Relaxed crystal structures

HfMnBi (P4/nmm), relaxed in r2SCAN:
{"group": "P4/nmm", "origin": 2, "cell": {"a": 4.259, "c": 6.986}, "sites": [["Mn", "2a", 0.75, 0.25, 0], ["Hf", "2c", 0.25, 0.25, 0.2847], ["Bi", "2c", 0.25, 0.25, 0.7184]]}

HfMnBi (P4/nmm), no spin, relaxed in r2SCAN:
{"group": "P4/nmm", "origin": 2, "cell": {"a": 4.332, "c": 6.39}, "sites": [["Mn", "2a", 0.75, 0.25, 0], ["Hf", "2c", 0.25, 0.25, 0.2384], ["Bi", "2c", 0.25, 0.25, 0.7299]]}

Hf2MnHg2 (I4/mmm), relaxed in r2SCAN:
{"group": "I4/mmm", "cell": {"a": 3.119, "c": 19.668}, "sites": [["Mn", "2a", 0, 0, 0], ["Hf", "4e", 0, 0, 0.4217], ["Hg", "4e", 0, 0, 0.1915]]}

HfMnHg2 (P4/nmm), relaxed in r2SCAN:
{"group": "P4/nmm", "origin": 2, "cell": {"a": 3.132, "c": 16.355}, "sites": [["Hf", "2c", 0.25, 0.25, 0.065], ["Hg", "2c", 0.25, 0.25, 0.8002], ["Mn", "2c", 0.25, 0.25, 0.3142], ["Hg", "2c", 0.25, 0.25, 0.5702]]}

Hf4Mn7Bi4 (P-3m1), relaxed in r2SCAN:
{"group": "P-3m1", "cell": {"a": 5.443, "c": 12.155}, "sites": [["Mn", "1a", 0, 0, 0], ["Mn", "6i", 0.8294, 0.1706, 0.1619], ["Hf", "2d", "1/3", "2/3", 0.047], ["Hf", "2d", "1/3", "2/3", 0.2927], ["Bi", "2c", 0, 0, 0.3591], ["Bi", "2d", "1/3", "2/3", 0.624]]}

Hf6Mn7Cd8 (P-1), relaxed in r2SCAN:
{"group": "P-1", "cell": {"a": 5.333, "b": 5.341, "c": 16.064, "alpha": 87.19, "beta": 83.15, "gamma": 60.09}, "sites": [["Hf", "2i", 0.2302, 0.3432, 0.2685], ["Hf", "2i", 0.3447, 0.3321, 0.9698], ["Hf", "2i", 0.4182, 0.3253, 0.7775], ["Mn", "1a", 0, 0, 0], ["Mn", "2i", 0.123, 0.1786, 0.1233], ["Mn", "2i", 0.1254, 0.6629, 0.1242], ["Mn", "2i", 0.39, 0.8247, 0.8761], ["Cd", "2i", 0.101, 0.9905, 0.7296], ["Cd", "2i", 0.165, 0.3146, 0.5782], ["Cd", "2i", 0.197, 0.9888, 0.4196], ["Cd", "2i", 0.4711, 0.6484, 0.5818]]}

MnHf2Te2 (I4/mmm), relaxed in r2SCAN:
{"group": "I4/mmm", "cell": {"a": 3.638, "c": 18.634}, "sites": [["Mn", "2a", 0, 0, 0], ["Hf", "4e", 0, 0, 0.4168], ["Te", "4e", 0, 0, 0.1584]]}

MnHfTe (P4/nmm), relaxed in r2SCAN:
{"group": "P4/nmm", "origin": 2, "cell": {"a": 3.652, "c": 10.338}, "sites": [["Mn", "2c", 0.75, 0.75, 0.0549], ["Hf", "2c", 0.25, 0.25, 0.2073], ["Te", "2c", 0.25, 0.25, 0.6624]]}

HfMnBi (P4/nmm), relaxed in r2SCAN:
{"group": "P4/nmm", "origin": 2, "cell": {"a": 3.576, "c": 10.93}, "sites": [["Mn", "2c", 0.75, 0.75, 0.0621], ["Hf", "2c", 0.25, 0.25, 0.1953], ["Bi", "2c", 0.25, 0.25, 0.6488]]}

Hf2MnCd2 (I4/mmm), relaxed in r2SCAN:
{"group": "I4/mmm", "cell": {"a": 3.037, "c": 21.466}, "sites": [["Mn", "2a", 0, 0, 0], ["Hf", "4e", 0, 0, 0.4108], ["Cd", "4e", 0, 0, 0.1979]]}

Hf2MnPb2 (I4/mmm), relaxed in r2SCAN:
{"group": "I4/mmm", "cell": {"a": 3.252, "c": 22.507}, "sites": [["Mn", "2a", 0, 0, 0], ["Hf", "4e", 0, 0, 0.4263], ["Pb", "4e", 0, 0, 0.178]]}

HfMnPb (P4/nmm), relaxed in r2SCAN:
{"group": "P4/nmm", "origin": 2, "cell": {"a": 3.116, "c": 14.238}, "sites": [["Mn", "2c", 0.75, 0.75, 0.0504], ["Hf", "2c", 0.25, 0.25, 0.1817], ["Pb", "2c", 0.25, 0.25, 0.6383]]}

HfMnHg (P4/nmm), relaxed in r2SCAN:
{"group": "P4/nmm", "origin": 2, "cell": {"a": 3.083, "c": 11.915}, "sites": [["Mn", "2c", 0.75, 0.75, 0.0611], ["Hf", "2c", 0.25, 0.25, 0.2208], ["Hg", "2c", 0.25, 0.25, 0.5957]]}

HfMnHg4 (P4/nmm), relaxed in r2SCAN:
{"group": "P4/nmm", "origin": 2, "cell": {"a": 3.114, "c": 27.398}, "sites": [["Mn", "2c", 0.75, 0.75, 0.0268], ["Hf", "2c", 0.25, 0.25, 0.094], ["Hg", "2c", 0.75, 0.75, 0.173], ["Hg", "2c", 0.25, 0.25, 0.2619], ["Hg", "2c", 0.75, 0.75, 0.3544], ["Hg", "2c", 0.25, 0.25, 0.451]]}

Hf3MnHg2 (P4/nmm), relaxed in r2SCAN:
{"group": "P4/nmm", "origin": 2, "cell": {"a": 3.122, "c": 24.805}, "sites": [["Mn", "2c", 0.75, 0.75, 0.0291], ["Hf", "2c", 0.25, 0.25, 0.106], ["Hg", "2c", 0.75, 0.75, 0.1927], ["Hf", "2c", 0.25, 0.25, 0.2817], ["Hf", "2c", 0.75, 0.75, 0.3686], ["Hg", "2c", 0.25, 0.25, 0.4553]]}
